Relaxed structures: amorphous Co51B32Fe17

A learned potential made each cell by melting and quenching, and DFT then relaxed it at 0 K.

A cell of the glass, with its volume free (B32Co50Fe17), relaxed in r2SCAN:
99
Lattice="9.7079 0 0 0 9.7079 0 0 0 9.7079" pbc="T T T"
Fe 6.885 5.866 0.088
B 8.615 4.773 0.324
Fe 2.107 9.321 0.326
B 9.039 1.683 0.376
Co 9.361 9.411 0.426
Co 4.451 8.908 0.525
B 0.629 7.551 0.622
Fe 6.939 8.707 0.634
Co 5.567 1.479 0.729
Co 1.678 1.918 0.817
B 3.324 4.972 0.938
B 5.398 7.208 0.863
Fe 2.524 6.907 1.052
B 1.811 4.043 1.333
Fe 3.878 3.097 1.644
Co 9.507 3.603 1.669
Co 7.593 1.257 1.815
Fe 8.947 6.335 1.804
Fe 6.675 3.659 1.909
Co 5.098 5.442 1.89
Co 3.591 0.785 2.05
B 3.002 8.587 2.105
Co 1.009 8.521 2.329
Co 0.129 1.207 2.418
Fe 6.729 7.082 2.431
Co 8.435 8.678 2.579
B 5.364 1.924 2.663
Co 2.882 5.142 2.85
Co 4.432 7.582 2.937
B 8.352 2.64 2.97
Co 2.011 2.807 3.124
B 2.226 7.133 3.127
Co 5.967 9.667 3.056
B 1.864 0.785 3.249
Fe 0.65 5.103 3.34
B 8.08 0.593 3.674
Fe 4.89 3.815 3.781
Fe 7.853 4.587 3.793
B 8.093 6.684 3.854
B 4.189 5.917 4.028
Co 2.679 8.941 4.081
Co 4.092 1.422 4.237
Fe 6.767 2.174 4.193
Co 0.124 7.343 4.335
Co 9.622 2.964 4.383
Co 0.257 9.64 4.403
Co 6.037 6.348 4.584
B 5.432 8.413 4.598
B 2.029 4.104 4.839
Co 7.495 8.463 4.757
Co 2.179 6.267 4.89
Fe 1.761 1.612 5.323
B 3.538 2.958 5.398
Co 4.027 7.394 5.548
B 4.002 9.329 5.549
Co 8.305 1.005 5.619
B 5.26 2.397 5.623
Co 5.833 0.419 5.671
Co 6.408 4.184 5.658
B 8.374 3.895 5.828
Co 4.044 4.951 5.803
Co 8.059 6.107 5.838
Co 0.449 4.923 5.939
B 0.807 6.985 6.207
Co 1.836 8.817 6.245
B 0.317 0.474 6.447
Co 3.652 1.139 6.715
Co 9.048 8.335 6.746
Co 9.648 2.625 6.787
Co 2.283 3.471 6.834
Co 6.154 7.786 6.777
B 7.318 9.473 6.785
Co 7.078 2.454 6.997
B 4.455 6.663 7.33
Co 4.718 3.154 7.355
Fe 2.345 6.094 7.385
Co 6.02 5.412 7.562
B 0.072 6.271 7.619
B 7.6 6.67 7.693
B 0.894 4.546 7.83
B 4.026 4.901 7.808
Co 8.473 4.756 7.927
Co 3.651 8.594 7.862
Co 8.641 0.822 8.066
Fe 1.493 0.983 8.076
B 7.496 8.436 8.228
Co 5.941 0.128 8.265
Co 1.238 7.913 8.399
B 5.932 2.14 8.615
B 5.496 7.776 8.761
Co 0.351 3.051 9.017
Fe 3.723 1.53 9.076
Co 2.719 3.938 9.085
Co 8.754 7.201 9.149
Co 4.196 6.249 9.293
B 7.331 1.01 9.547
Co 7.598 3.054 9.486
Fe 5.202 3.963 9.517
Co 0.788 5.456 9.648

A cell of the glass, with its volume free (B32Co52Fe17), relaxed in r2SCAN:
101
Lattice="9.7418 0 0 0 9.7418 0 0 0 9.7418" pbc="T T T"
B 0.454 1.899 0.012
B 2.062 1.019 0.143
B 4.543 3.02 0.596
Co 1.433 7.938 0.59
Co 0.141 0.048 0.748
Fe 4.214 5.069 0.703
B 3.399 7.297 0.715
B 7.791 0.346 0.893
Co 8.44 2.325 0.947
Co 5.55 7.525 0.911
Co 0.166 6.061 1.061
Co 6.047 1.573 1.175
B 1.92 4.534 1.197
B 8.585 4.421 1.325
Co 8.087 7.862 1.263
B 4.888 0 1.374
Co 3.56 1.546 1.375
Co 6.711 5.483 1.646
Co 1.185 2.344 1.809
B 7.177 3.545 1.972
Co 2.438 6.366 2.217
Fe 2.037 9.556 2.285
Co 5.183 3.45 2.519
Fe 6.611 9.355 2.521
Co 4.093 8.364 2.634
Co 8.847 0.312 2.729
Co 0.5 7.657 2.745
Co 2.914 4.025 2.813
Co 4.69 5.848 2.878
Co 8.561 5.992 2.973
Co 7.13 2.008 3.208
Co 9.06 3.474 3.164
Co 4.861 1.072 3.421
Co 6.47 7.198 3.387
B 8.389 8.078 3.355
B 0.489 1.594 3.681
Fe 2.658 1.729 3.734
B 1.215 3.236 3.764
Co 6.829 4.618 3.857
Co 0.925 5.232 3.857
B 3.074 5.596 4.199
Co 0.628 9.343 4.338
B 5.424 9.034 4.416
B 4.189 2.914 4.512
Fe 1.962 7.319 4.739
Co 3.145 9.356 4.661
B 6.469 0.724 4.822
B 7.954 3.236 4.763
Fe 4.431 7.257 4.819
Co 8.582 1.36 4.926
B 8.648 5.065 4.883
Co 9.313 7.06 5.028
Co 7.57 8.859 4.962
Co 4.832 4.818 5.111
Co 6.005 2.613 5.227
Co 2.484 3.844 5.218
Co 6.834 6.42 5.647
Co 1.303 1.364 5.695
Co 0.022 3.507 5.74
B 0.93 5.561 5.823
Fe 4.566 0.888 5.977
B 1.667 9.093 6.169
Co 7.271 4.193 6.322
Co 3.226 5.885 6.555
B 5.095 6.702 6.64
B 8.23 7.603 6.628
Co 5.815 8.607 6.603
Co 9.408 9.288 6.557
B 9.083 1.603 6.785
B 2.186 2.775 6.827
Co 6.967 1.101 6.985
Fe 4.132 3.268 6.956
Co 8.912 5.701 7.028
Fe 3.36 8.354 6.978
Co 1.142 7.175 7.163
Co 1.423 4.54 7.488
B 6.215 2.923 7.63
B 7.652 8.966 7.575
Fe 2.932 1.11 7.711
Fe 5.599 4.965 7.687
Co 0.731 2.242 7.925
B 4.696 9.676 7.901
Fe 8.355 3.318 8.2
Fe 6.806 7.085 8.159
B 3.493 4.8 8.274
Fe 1.235 9.386 8.356
Fe 4.417 6.865 8.641
Fe 8.634 0.677 8.679
Co 4.957 1.755 8.727
B 0.258 5.862 8.702
B 2.534 7.729 8.713
Co 9.06 7.795 8.703
B 6.99 1.807 9.075
Fe 6.347 9.351 9.248
Co 2.731 3.198 9.342
Co 8.071 5.475 9.366
Co 2.184 5.822 9.361
B 6.037 5.749 9.558
Co 3.626 9.245 9.626
Co 6.356 3.674 9.732
Co 0.388 3.966 9.727

A cell of the glass, with its volume free (B32Co50Fe17), relaxed in r2SCAN:
99
Lattice="9.6879 0 0 0 9.6879 0 0 0 9.6879" pbc="T T T"
Co 0.273 7.052 0.018
B 8.662 1.637 0.25
B 3.578 4.241 0.185
Fe 4.81 2.462 0.407
Fe 6.982 0.195 0.538
Co 5.569 4.98 0.482
Fe 3.123 6.309 0.725
Co 5.462 7.464 0.699
Co 7.192 2.902 0.812
B 3.702 8.382 0.773
Co 9.487 9.413 0.797
Co 2.497 2.666 0.969
Co 8.346 5.044 1.183
Fe 0.104 3.169 1.424
B 5.215 9.212 1.539
Co 3.424 0.504 1.747
B 2.195 4.464 1.778
Co 1.886 8.15 1.78
Co 0.846 5.801 1.883
B 9.545 7.649 1.883
Co 1.112 1.102 2.124
B 4.718 6.116 2.133
B 5.757 3.011 2.161
Co 4.061 4.21 2.24
Co 7.58 8.414 2.248
Co 8.351 1.248 2.403
B 4.209 2.16 2.399
Co 6.666 6.266 2.459
Co 5.913 0.962 2.681
B 9.162 4.514 2.936
Co 4.197 8.061 2.875
Co 2.888 6.171 3.241
Fe 7.223 4.017 3.269
B 2.238 9.475 3.309
Co 2.492 2.6 3.387
Co 8.822 6.476 3.353
Co 0.173 8.952 3.365
B 1.056 6.997 3.711
Co 9.62 2.657 3.915
Fe 1.171 4.685 3.928
B 7.567 9.662 3.944
Co 5.039 2.897 4.063
Co 3.9 0.575 4.229
Co 5.078 5.498 4.161
B 3.34 4.231 4.251
Fe 6.234 8.009 4.296
B 5.902 0.456 4.638
B 9.037 0.662 4.662
Co 7.347 1.975 4.654
B 4.029 7.154 4.807
Co 1.442 0.934 4.851
Co 2.239 8.156 4.899
Fe 7.445 6.046 5.054
B 3.422 2.223 5.232
Co 8.739 8.211 5.227
Co 6.418 3.991 5.689
Fe 2.644 5.643 5.653
Co 0.289 6.144 5.716
Fe 1.698 3.282 5.774
Fe 8.812 4.046 5.842
Co 4.729 8.803 5.999
Co 7.165 0.082 6.229
Co 5.323 1.776 6.159
Co 4.118 3.925 6.172
Co 9.251 1.764 6.302
B 6.993 7.675 6.308
Fe 5.252 6.332 6.442
B 3.4 7.257 6.491
B 7.323 2.35 6.712
Co 3.136 0.946 6.867
Co 0.874 9.437 6.924
B 2.716 8.723 6.965
B 1.371 1.746 7.142
B 1.497 4.811 7.214
Co 7.229 5.608 7.344
B 5.235 0.264 7.485
Co 8.719 7.544 7.463
B 0.639 3.325 7.667
Fe 1.557 6.992 7.658
Fe 5.674 3.809 7.999
B 4.484 1.811 8.106
Fe 3.523 5.438 8.083
Co 6.41 8.358 8.113
Co 8.526 0.433 8.24
Co 2.821 3.085 8.177
Co 9.336 5.26 8.186
Co 8.429 3.015 8.33
Co 4.055 7.732 8.347
Co 6.479 1.569 8.38
B 5.599 6.305 8.605
B 0.213 8.701 8.616
Co 0.893 1.661 9.119
B 3.062 1.345 9.216
B 7.389 4.518 9.173
Fe 2.15 9.086 9.178
B 8.236 8.372 9.262
Co 4.656 0.104 9.356
Fe 1.439 4.63 9.443
Co 7.473 6.599 9.503

A cell of the glass, with its volume free (B32Co52Fe17), relaxed in r2SCAN:
101
Lattice="9.7563 0 0 0 9.7563 0 0 0 9.7563" pbc="T T T"
B 7.229 0.603 0.128
B 0.932 1.677 0.202
Co 0.045 3.433 0.302
B 1.526 4.897 0.251
Co 1.207 7.012 0.308
B 5.93 3.652 0.445
Co 3.875 9.357 0.359
Fe 9.259 0.163 0.62
B 7.649 8.54 0.578
Fe 5.254 5.792 0.694
Co 5.407 1.631 0.841
Co 3.992 3.642 0.978
Co 7.677 4.619 0.999
Co 2.797 1.506 1.262
Co 7.765 2.23 1.414
Co 2.886 5.78 1.486
B 5.42 8.873 1.62
Co 1.622 9.236 1.581
Co 9.168 7.855 1.806
Co 6.744 7.284 1.913
Co 0.268 5.354 1.982
Co 0.446 1.699 2.119
Fe 1.842 3.572 2.126
B 9.211 3.445 2.246
Co 7.103 9.748 2.196
Fe 3.531 7.893 2.266
B 1.33 7.174 2.35
B 6.644 5.38 2.501
Co 5.771 3.542 2.588
Co 4.56 0.52 2.772
B 3.751 2.569 2.776
B 3.783 4.376 2.849
B 6.412 1.693 3.011
Co 4.844 6.007 3.149
Co 5.537 8.25 3.631
Fe 0.26 9.686 3.621
Fe 7.937 4.195 3.675
Co 2.265 1.273 3.813
Co 8.399 1.715 3.805
Fe 2.248 5.775 3.787
Co 8.121 8.466 3.943
Co 9.644 6.655 3.954
Co 1.986 8.21 4.069
Fe 0.45 3.487 4.173
Co 7.169 6.29 4.217
B 3.737 7.263 4.395
B 6.599 2.797 4.535
Co 2.877 3.568 4.45
Co 4.654 1.969 4.586
Fe 6.583 0.502 4.812
Co 5.156 4.347 4.828
B 0.444 1.546 5.119
Fe 3.947 9.331 5.082
B 6.705 8.067 5.171
B 0.136 8.333 5.292
B 1.505 4.714 5.551
Co 5.225 6.727 5.551
Fe 9.253 5.073 5.852
Co 8.824 0.184 5.988
Co 1.208 6.773 5.953
Co 1.715 9.737 5.979
Fe 8.362 2.631 6.069
Co 6.992 4.734 6.133
Co 3.264 5.337 6.232
Co 8.25 7.41 6.247
B 3.29 7.494 6.182
Co 1.579 2.808 6.341
B 3.945 3.363 6.256
B 5.199 0.688 6.362
Co 5.945 2.539 6.529
Co 6.03 8.697 6.812
Co 3.545 1.555 6.934
B 7.12 0.839 6.969
B 0.501 1.25 6.963
B 5.009 4.617 6.99
B 7.911 5.832 7.518
Co 3.686 9 7.595
Fe 1.272 4.723 7.806
Co 4.681 6.752 7.787
B 6.73 7.071 7.771
Fe 0.453 8.741 7.772
Co 2.313 7.03 7.922
B 0.63 2.619 8.146
Co 8.677 4.079 8.066
Co 9.644 6.518 8.066
Fe 5.582 0.724 8.422
Co 8.862 1.375 8.387
Co 7.779 8.963 8.352
Co 4.663 3.144 8.465
Co 6.31 4.94 8.488
Co 1.873 0.679 8.58
Co 7.004 2.625 8.832
Co 3.467 5.16 8.898
B 3.743 1.415 9.074
Fe 2.349 3.028 9.201
B 2.243 8.568 9.228
Fe 5.678 8.091 9.408
Co 7.744 6.651 9.509
B 9.23 7.978 9.493
B 3.509 7.277 9.649
B 9.477 5.426 9.729
